Relaxed structures from a DFT study of the aqueous cleavage of the Si-N bond of Si(NH2)2(OH)-NHSiH3 (a cluster model of silicon nitride) by F⁻; 3 further explicit waters

They can include metastable forms and fragments. Learned potentials proposed many of the starting structures.

The reactants' complex (1 F, 15 H, 3 N, 4 O and 2 Si atoms, charge -1, singlet), relaxed in B3LYP-D4 in a continuum of water:
25
pbc="F F F"
N -1.443 0.467 -0.222
Si -0.248 -0.788 -0.364
N 1.121 0.015 -1.051
O 0.021 -1.411 1.12
N -0.67 -2.139 -1.35
Si -0.453 -2.352 -3.051
F 0.977 -0.034 3.011
O -0.266 2.817 0.863
O 2.223 1.462 1.228
O -0.853 1.801 3.476
H -2.211 0.262 0.418
H -1.848 0.798 -1.1
H 0.956 0.86 -1.597
H 1.848 -0.543 -1.497
H 0.382 -0.842 1.876
H -1.157 -2.9 -0.874
H -0.716 -1.08 -3.773
H -1.398 -3.393 -3.525
H 0.925 -2.78 -3.419
H -0.705 2.023 0.457
H 0.66 2.513 0.99
H 1.976 0.947 0.424
H 1.835 0.924 1.967
H -0.178 1.082 3.367
H -0.776 2.29 2.629

The products' complex (1 F, 15 H, 3 N, 4 O and 2 Si atoms, charge -1, singlet), relaxed in B3LYP-D4 in a continuum of water:
25
pbc="F F F"
N -0.817 1.679 1.556
Si -0.108 0.114 1.826
N -1.264 -1.036 1.307
O 1.308 -0.09 1.148
N 0.227 -0.346 -1.753
Si -1.242 -1.212 -2.067
F 0.082 -0.005 3.468
O 2.407 2.036 -0.041
O -0.293 2.407 -1.157
O 2.09 -2.529 0.483
H -0.385 2.453 2.065
H -1.826 1.737 1.701
H -2.223 -1 1.647
H -0.972 -2.002 1.174
H 2.04 1.232 0.428
H 0.979 -0.49 -2.427
H -1.308 -2.583 -1.492
H -2.421 -0.452 -1.588
H -1.335 -1.336 -3.546
H 1.789 -1.604 0.735
H 1.625 2.369 -0.522
H -0.14 1.507 -1.536
H 0.618 -0.371 -0.804
H 1.701 -2.68 -0.391
H -0.532 2.202 -0.215

An intermediate (1 F, 15 H, 3 N, 4 O and 2 Si atoms, charge -1, singlet), relaxed in B3LYP-D4 in a continuum of water:
25
pbc="F F F"
N -1.435 -0.032 -0.365
Si 0.319 -0.277 -0.48
N 1.369 0.458 0.734
O 0.27 -1.764 0.503
N 0.976 -1.074 -1.898
Si 1.334 -0.347 -3.411
F 0.389 1.254 -1.391
O -0.048 1.413 2.936
O -0.514 -1.398 3.101
O -2.418 1.721 1.514
H -1.982 -0.869 -0.161
H -1.845 0.428 -1.178
H 1.959 -0.195 1.248
H 1.946 1.227 0.398
H -0.275 -2.462 0.116
H 1.182 -2.067 -1.815
H 2.403 0.69 -3.367
H 0.161 0.274 -4.086
H 1.828 -1.425 -4.316
H 0.479 1.128 2.133
H -0.923 1.643 2.549
H -0.247 -1.564 2.161
H -0.397 -0.428 3.195
H -2.034 1.091 0.822
H -2.499 2.572 1.057

An intermediate (1 F, 15 H, 3 N, 4 O and 2 Si atoms, charge -1, singlet), relaxed in B3LYP-D4 in a continuum of water:
25
pbc="F F F"
N -0.776 2.123 0.62
Si -0.826 1.287 -0.916
N -2.261 0.635 -1.623
O 0.646 0.86 -1.538
N -0.755 -0.529 0.255
Si -0.778 -2.081 -0.624
F -0.916 2.718 -1.832
O 1.937 1.712 1.533
O 2.212 -0.509 0.03
O 2.032 -2.01 2.157
H -1.031 3.11 0.58
H -1.235 1.702 1.425
H -2.843 -0.057 -1.161
H -2.831 1.252 -2.197
H 1.268 0.295 -0.966
H -1.508 -0.501 0.951
H -0.147 -3.136 0.204
H -0.063 -1.953 -1.906
H -2.2 -2.421 -0.85
H 2.125 0.888 0.997
H 1.022 1.953 1.249
H 3.093 -0.604 -0.358
H 0.12 -0.453 0.785
H 2.113 -1.452 1.311
H 1.602 -2.829 1.873

An intermediate (1 F, 15 H, 3 N, 4 O and 2 Si atoms, charge -1, singlet), relaxed in B3LYP-D4 in a continuum of water:
25
pbc="F F F"
N 0.377 -1.422 -1.377
Si 0.607 -0.144 -0.181
N -1.189 -0.864 0.684
O -0.115 1.283 -0.404
N 1.385 -0.495 1.348
Si 3.065 -0.349 1.679
F 2.149 0.264 -0.878
O -0.924 2.446 1.787
O -2.383 1.533 -1.569
O -1.495 -0.509 -3.284
H 1.226 -1.695 -1.87
H -0.105 -2.27 -1.081
H -1.172 -1.824 1.041
H -1.947 -0.813 -0.002
H -0.606 1.993 0.935
H 0.814 -0.787 2.137
H 3.926 -1.244 0.857
H 3.608 1.029 1.525
H 3.269 -0.738 3.104
H -3.055 1.206 -0.955
H -1.761 2.867 1.546
H -1.486 1.417 -1.076
H -1.467 -0.259 1.461
H -0.803 -0.843 -2.65
H -1.918 0.219 -2.775
